Relaxed structures from a DFT study of Sn on Ga's site at the I1 stacking fault on (0001) in GaN (P63mc)

They can include metastable forms and reference structures, such as a clean host or a free molecule. Learned potentials proposed many of the starting structures, and made any amorphous part.

A guest at one site (Ga107N108Sn, charge +1), relaxed in r2SCAN:
216
Lattice="9.551 -5.5143 0 0 11.0286 0 -1.5918 0.9191 23.3344" pbc="T T T"
Ga 7.952 -2.754 0.007
Ga 3.183 -0.039 0.04
Ga 6.369 -0.001 0.009
Ga 9.545 0.004 0.007
Ga 1.558 2.776 0.04
Ga 4.809 2.776 0.04
Ga 7.966 2.76 0.007
Ga 3.183 5.516 0.009
Ga 6.373 5.518 0.007
Ga 9.549 5.513 0.009
Ga 1.591 8.264 0.007
Ga 4.776 8.264 0.007
N 4.775 -2.758 1.952
N 7.959 -2.757 1.952
N 0 0 1.952
N 3.183 -0.005 1.968
N 6.366 0 1.952
N 1.587 2.759 1.968
N 4.779 2.759 1.968
N 7.959 2.757 1.952
N -0.001 5.514 1.952
N 3.183 5.513 1.952
N 6.367 5.514 1.952
N 1.591 8.271 1.952
Ga 6.367 -3.676 2.6
Ga 4.78 -0.923 2.608
Ga 7.959 -0.92 2.601
Ga -0.006 1.835 2.608
Ga 3.183 1.838 2.607
Ga 6.373 1.835 2.608
Ga 1.591 4.601 2.608
Ga 4.776 4.601 2.608
Ga 7.958 4.595 2.601
Ga 0 7.352 2.6
Ga 3.183 7.353 2.601
Ga 1.586 10.105 2.608
N 6.367 -3.676 4.546
N 4.776 -0.92 4.55
N 7.959 -0.919 4.546
N -0.001 1.837 4.55
N 3.183 1.838 4.548
N 6.368 1.837 4.55
N 1.592 4.596 4.55
N 4.775 4.596 4.55
N 7.959 4.595 4.546
N 0 7.352 4.546
N 3.183 7.352 4.546
N 1.59 10.109 4.55
Ga 7.958 -2.757 5.192
Ga 3.183 -0.001 5.192
Ga 6.368 -0.001 5.193
Ga 1.591 2.757 5.192
Ga 4.776 2.757 5.192
Ga 7.96 2.757 5.192
Ga -0.001 5.515 5.192
Ga 3.183 5.515 5.193
Ga 6.368 5.515 5.192
Ga 1.591 8.27 5.192
Ga 4.775 8.27 5.192
Ga -0.002 11.028 5.193
N 4.775 -2.758 7.139
N 7.959 -2.757 7.139
N -0.001 0 7.14
N 3.183 0 7.139
N 6.367 0 7.14
N 1.591 2.757 7.139
N 4.775 2.757 7.139
N 7.959 2.757 7.139
N -0.001 5.514 7.139
N 3.183 5.514 7.14
N 6.367 5.514 7.139
N 1.592 8.271 7.139
Ga 6.367 -3.676 7.779
Ga 1.591 -0.919 7.779
Ga 4.775 -0.919 7.779
Ga 7.959 -0.919 7.779
Ga 0 1.838 7.78
Ga 3.183 1.838 7.779
Ga 6.367 1.838 7.779
Ga 1.591 4.595 7.78
Ga 4.775 4.595 7.779
Ga 7.959 4.595 7.779
Ga 0 7.352 7.779
Ga 3.183 7.352 7.779
N 6.368 -3.676 9.73
N 1.592 -0.919 9.729
N 4.775 -0.919 9.729
N 7.959 -0.919 9.73
N 0 1.838 9.731
N 3.183 1.838 9.731
N 6.367 1.838 9.729
N 1.591 4.595 9.731
N 4.775 4.595 9.729
N 7.96 4.595 9.73
N 0 7.351 9.73
N 3.184 7.351 9.73
Ga 4.775 -2.757 10.362
Ga 7.959 -2.757 10.364
Ga 0 0 10.364
Ga 3.183 0 10.364
Ga 6.367 0 10.362
Ga 1.592 2.757 10.366
Ga 4.775 2.757 10.364
Ga 7.959 2.757 10.362
Ga -0.001 5.514 10.364
Ga 3.184 5.513 10.364
Ga 6.367 5.514 10.362
Ga 1.591 8.271 10.362
N 4.775 -2.757 12.318
N 7.959 -2.757 12.321
N 0.001 0 12.321
N 3.182 0 12.321
N 6.367 0 12.317
N 1.592 2.757 12.324
N 4.775 2.758 12.321
N 7.959 2.757 12.318
N -0.001 5.513 12.321
N 3.184 5.513 12.321
N 6.367 5.514 12.317
N 1.592 8.271 12.317
Ga 6.366 -1.838 12.952
Ga 1.592 0.919 12.957
Ga 4.776 0.918 12.952
Ga 7.958 0.919 12.952
Ga 0 3.676 12.957
Ga 3.183 3.676 12.957
Ga 6.368 3.677 12.952
Ga 1.592 6.434 12.952
Ga 4.776 6.433 12.952
Ga 7.958 6.433 12.952
Ga 0 9.189 12.952
Ga 3.183 9.189 12.952
N 6.365 -1.837 14.909
N 1.592 0.919 14.919
N 4.777 0.918 14.908
N 7.957 0.92 14.909
N 0 3.676 14.919
N 3.183 3.676 14.919
N 6.369 3.677 14.909
N 1.592 6.435 14.908
N 4.777 6.434 14.909
N 7.957 6.432 14.908
N 0 9.188 14.909
N 3.183 9.188 14.909
Ga 4.775 -2.758 15.539
Ga 7.952 -2.76 15.534
Ga 3.189 -0.005 15.534
Ga 6.368 -0.001 15.541
Ga 1.592 2.757 15.543
Ga 4.782 2.754 15.534
Ga 7.959 2.757 15.539
Ga -0.001 5.521 15.534
Ga 3.184 5.521 15.534
Ga 6.366 5.514 15.541
Ga 1.592 8.272 15.541
Ga -0.006 11.024 15.534
N 4.775 -2.758 17.497
N 7.948 -2.761 17.495
N 3.192 -0.008 17.494
N 6.366 0 17.501
N 1.592 2.757 17.528
N 4.786 2.753 17.494
N 7.959 2.757 17.497
N -0.003 5.525 17.494
N 3.186 5.525 17.495
N 6.368 5.514 17.501
N 1.592 8.27 17.5
N -0.009 11.021 17.494
Ga 6.359 -1.836 18.131
Ga 1.592 0.889 18.086
Ga 4.777 0.918 18.133
Ga 7.953 0.924 18.131
Ga -0.026 3.691 18.086
Ga 3.209 3.691 18.086
Ga 6.375 3.678 18.131
Ga 1.592 6.435 18.133
Ga 4.781 6.438 18.131
Ga 7.957 6.432 18.133
Ga -0.002 9.182 18.131
Ga 3.185 9.182 18.131
N 7.965 -4.592 20.094
N 6.351 -1.831 20.089
N 1.592 0.825 20.062
N 4.769 0.922 20.094
N 7.944 0.928 20.089
N -0.081 3.723 20.062
N 3.265 3.723 20.062
N 6.383 3.684 20.089
N 1.592 6.426 20.094
N 4.79 6.443 20.089
N -0.001 9.172 20.089
N 3.184 9.172 20.089
Ga 4.775 -2.758 20.739
Ga 7.906 -2.763 20.744
Ga 3.214 -0.044 20.744
Ga 6.365 0.001 20.739
Sn 1.592 2.757 20.725
Ga 4.828 2.752 20.744
Ga 7.959 2.757 20.739
Ga 6.37 5.515 20.739
Ga -0.022 5.562 20.744
Ga 3.205 5.562 20.744
Ga 1.592 8.268 20.739
Ga -0.031 10.985 20.744
N 4.775 -2.757 22.689
N 7.958 -2.756 22.69
N 3.183 -0.001 22.69
N 6.365 0.001 22.689
N 4.776 2.758 22.69
N 7.959 2.757 22.689
N -0.001 5.514 22.69
N 3.185 5.514 22.69
N 6.369 5.515 22.689
N 1.592 8.269 22.689
N 0 11.027 22.69
N 1.592 2.757 22.777

A guest at one site (Ga107N108Sn, charge +1), relaxed in r2SCAN:
216
Lattice="9.551 -5.5143 0 0 11.0286 0 -1.5918 0.9191 23.3344" pbc="T T T"
Ga 7.928 -2.714 0.001
Ga 3.236 0.005 0.001
Ga 7.937 2.709 0.001
Ga 1.622 2.8 0.001
Ga 6.314 5.519 0.001
Ga 1.614 8.223 0.001
N 4.777 -2.758 1.946
N 7.96 -2.756 1.947
N 3.184 -0.001 1.947
N 6.367 0 1.946
N 1.591 2.758 1.947
N 4.774 2.756 1.946
N 7.958 2.757 1.947
N 0 5.516 1.946
N 3.183 5.514 1.946
N 6.367 5.513 1.947
N 1.593 8.271 1.947
N 0 0 2.035
Ga 6.365 -3.676 2.601
Ga 1.625 -0.939 2.632
Ga 4.782 -0.922 2.599
Ga 7.958 -0.912 2.599
Ga 3.185 1.839 2.601
Ga 6.361 1.834 2.599
Ga 0 1.877 2.632
Ga 1.592 4.602 2.599
Ga 4.769 4.592 2.599
Ga 7.925 4.575 2.632
Ga 3.189 7.348 2.599
Ga 0 7.35 2.601
N 6.368 -3.677 4.544
N 4.775 -0.919 4.544
N 7.959 -0.919 4.544
N 3.183 1.837 4.545
N 6.367 1.838 4.544
N 1.592 4.595 4.544
N 4.775 4.595 4.544
N 0 7.353 4.545
N 3.184 7.352 4.544
N 1.596 -0.922 4.56
N 0 1.843 4.56
N 7.955 4.593 4.56
Ga 4.775 -2.757 5.193
Ga 7.954 -2.753 5.2
Ga 0 0 5.199
Ga 3.189 0.002 5.2
Ga 6.367 0 5.192
Ga 1.597 2.761 5.2
Ga 4.776 2.757 5.193
Ga 7.958 2.751 5.2
Ga 0 5.514 5.193
Ga 3.183 5.514 5.192
Ga 6.361 5.517 5.2
Ga 1.592 8.265 5.2
N 4.775 -2.757 7.138
N 7.958 -2.757 7.142
N 0 0 7.141
N 3.184 0 7.142
N 6.367 0 7.138
N 1.593 2.758 7.142
N 4.775 2.757 7.138
N 7.959 2.756 7.142
N 0 5.514 7.138
N 3.183 5.514 7.138
N 6.366 5.515 7.142
N 1.591 8.27 7.142
Ga 6.366 -3.676 7.786
Ga 1.592 -0.92 7.784
Ga 4.776 -0.92 7.784
Ga 7.959 -0.918 7.784
Ga 0 1.839 7.785
Ga 3.185 1.839 7.786
Ga 6.366 1.837 7.784
Ga 1.592 4.596 7.784
Ga 4.774 4.595 7.784
Ga 7.958 4.595 7.785
Ga 0 7.351 7.786
Ga 3.184 7.352 7.784
N 6.367 -3.676 9.733
N 1.591 -0.919 9.732
N 4.775 -0.92 9.731
N 7.959 -0.919 9.731
N 0 1.838 9.732
N 3.184 1.838 9.732
N 6.367 1.838 9.731
N 1.592 4.595 9.731
N 4.775 4.595 9.731
N 7.959 4.595 9.732
N 0 7.352 9.732
N 3.184 7.352 9.731
Ga 4.775 -2.757 10.37
Ga 7.959 -2.757 10.37
Ga 0 0 10.37
Ga 3.183 0 10.369
Ga 6.367 -0.001 10.369
Ga 1.591 2.757 10.37
Ga 4.776 2.757 10.37
Ga 7.959 2.757 10.37
Ga 0 5.514 10.37
Ga 3.184 5.514 10.369
Ga 6.367 5.514 10.37
Ga 1.592 8.271 10.369
N 4.776 -2.758 12.323
N 7.959 -2.758 12.323
N -0.001 0 12.323
N 3.183 0 12.322
N 6.367 -0.001 12.322
N 1.591 2.757 12.322
N 4.776 2.757 12.322
N 7.959 2.757 12.322
N 0 5.513 12.322
N 3.184 5.514 12.322
N 6.367 5.514 12.323
N 1.591 8.271 12.322
Ga 7.959 -4.596 12.962
Ga 3.183 -1.838 12.959
Ga 6.367 -1.839 12.961
Ga 1.591 0.919 12.961
Ga 4.775 0.919 12.959
Ga 7.959 0.919 12.959
Ga -0.001 3.676 12.961
Ga 3.183 3.676 12.959
Ga 6.367 3.676 12.961
Ga 1.592 6.433 12.959
Ga 4.776 6.433 12.961
Ga 0 9.191 12.961
N 7.959 -4.596 14.918
N 3.183 -1.838 14.912
N 6.368 -1.839 14.916
N 1.591 0.918 14.915
N 4.775 0.919 14.912
N 7.959 0.919 14.912
N -0.001 3.676 14.916
N 3.183 3.676 14.912
N 6.367 3.677 14.916
N 1.592 6.433 14.912
N 4.776 6.432 14.916
N 0 9.191 14.915
Ga 4.774 -2.757 15.543
Ga 7.959 -2.758 15.549
Ga 0 0 15.549
Ga 3.184 -0.001 15.544
Ga 6.367 0.001 15.544
Ga 1.592 2.757 15.543
Ga 4.774 2.756 15.544
Ga 7.959 2.756 15.543
Ga -0.001 5.515 15.544
Ga 3.182 5.513 15.544
Ga 6.367 5.514 15.549
Ga 1.593 8.271 15.544
N 4.773 -2.756 17.5
N 7.959 -2.757 17.511
N 0 0 17.511
N 3.185 -0.002 17.5
N 6.367 0.002 17.5
N 1.593 2.758 17.5
N 4.773 2.756 17.5
N 7.959 2.755 17.5
N 0 5.516 17.5
N 3.182 5.513 17.5
N 6.367 5.514 17.511
N 1.594 8.27 17.5
Ga 7.959 -4.596 18.135
Ga 3.183 -1.838 18.133
Ga 6.361 -1.834 18.126
Ga 1.598 0.922 18.126
Ga 4.775 0.919 18.131
Ga 7.959 0.918 18.133
Ga 0.006 3.68 18.126
Ga 3.184 3.676 18.133
Ga 6.366 3.669 18.126
Ga 1.592 6.433 18.131
Ga 4.768 6.436 18.126
Ga 0.001 9.183 18.126
N 7.959 -4.596 20.12
N 3.184 -1.839 20.092
N 6.359 -1.831 20.086
N 1.602 0.922 20.086
N 4.775 0.919 20.089
N 7.959 0.92 20.092
N 0.008 3.683 20.086
N 3.183 3.675 20.092
N 6.365 3.665 20.086
N 1.592 6.433 20.089
N 4.765 6.437 20.086
N 0.002 9.179 20.086
Ga 4.773 -2.756 20.725
Ga 7.959 -2.728 20.678
Ga 0.025 -0.015 20.678
Ga 3.191 -0.003 20.723
Ga 6.366 0.008 20.723
Ga 1.593 2.758 20.725
Ga 4.769 2.752 20.723
Ga 7.959 2.755 20.725
Ga 0.001 5.522 20.723
Ga 3.176 5.511 20.723
Ga 6.342 5.499 20.678
Ga 1.598 8.266 20.723
N 4.781 -2.761 22.686
N 7.959 -2.664 22.654
N 0.081 -0.047 22.654
N 3.199 -0.008 22.681
N 6.366 0.017 22.681
N 4.761 2.747 22.681
N 1.585 2.753 22.686
N 7.959 2.764 22.686
N 0.001 5.532 22.681
N 3.168 5.506 22.681
N 6.286 5.467 22.654
N 1.606 8.262 22.681
Sn 7.959 -4.596 23.317
Ga 3.186 -1.84 23.331
Ga 4.775 0.919 23.331
Ga 3.181 3.674 23.331
Ga -1.592 6.436 23.331
Ga 1.592 6.433 23.331
